Al2Ga2Se3STe2 (Pm)

Al2Ga2Se3STe2 was built from Al2Se2Te (I41md; itself a constructed crystal) by replacing 25% of the Se by S in an ordered pattern, then making a 2 + 2 superlattice of Al and Ga (100) planes ({001} on the underlying tetragonal axes).

VASP relaxed the cell in HSE06, with PBE PAW potentials (Al, S, Ga_d, Se, Te_GW), a 450 eV cutoff, Gaussian smearing of 0.02 eV, 25% exact exchange screened at 0.2 1/Å, and energies, forces and stresses corrected to twice the k-points along each axis by r2SCAN's change. A copy was also relaxed with r2SCAN (VASP).

Computing times, on virtual CPUs of a shared Intel Xeon server
Method | k-points | One run
HSE06 (VASP) | 2×2×2 | not given
r2SCAN (VASP) | 3×3×2 | not given
MS2 (GPAW) | 3×3×2 | 6.1 min on 2 CPUs
One run is the wall time to compute the 20-atom cell from scratch, at fixed geometry with those k-points, plus any analysis of its bands, orbitals and charges, which differs between methods. Semilocal runs correct the energies, forces and stresses of HSE06 (VASP) for a coarse k-mesh, and a single run's time leaves them out.

Spin-orbit coupling is left out of the properties listed below, though the crystal holds Te. The formation energy's elemental references include the S8 molecule. The HSE06 k-mesh is coarse, which can put its gap about 0.05 eV off.

The crystal is monoclinic (Pm). Its primitive cell in fractional coordinates:
a, b, c = 7.29, 7.275, 10.686 Å; α, β, γ = 90°, 88.42°, 90°
Ga 0.7246 0.5 0.4998
Ga 0.4998 0.777 0.7519
Ga 0.2721 0.5 0.5
Ga 0.4998 0.223 0.7519
Al 0.2209 0 0.9965
Al 0.9988 0.2821 0.2495
Al 0.7775 0 0.9978
Al 0.9988 0.7179 0.2495
S 0.7715 0.5 0.2844
S 0.2692 0 0.7859
Se 0.9981 0.2489 0.0248
Se 0.4976 0.7496 0.5254
Se 0.2511 0.5 0.2727
Se 0.7528 0 0.7736
Se 0.9981 0.7511 0.0248
Se 0.4976 0.2504 0.5254
Te 0.9922 0 0.3942
Te 0.4941 0.5 0.9004
Te 0.4929 0 0.1441
Te 0.9924 0.5 0.6501

Property | HSE06 | r2SCAN
Band gap (eV) | 2.85 | 2.33
Formation energy (eV/atom) | −0.775 | −0.779
Volume per atom (Å³) | 28.32 | 28.19

In HSE06 the gap is indirect; the valence edge is mainly Te p and Se p; the conduction edge is mainly Ga s and Se p.

At 0 K, the machine-learned potential SevenNet-l3i5 finds no imaginary vibration in a supercell of 80 atoms.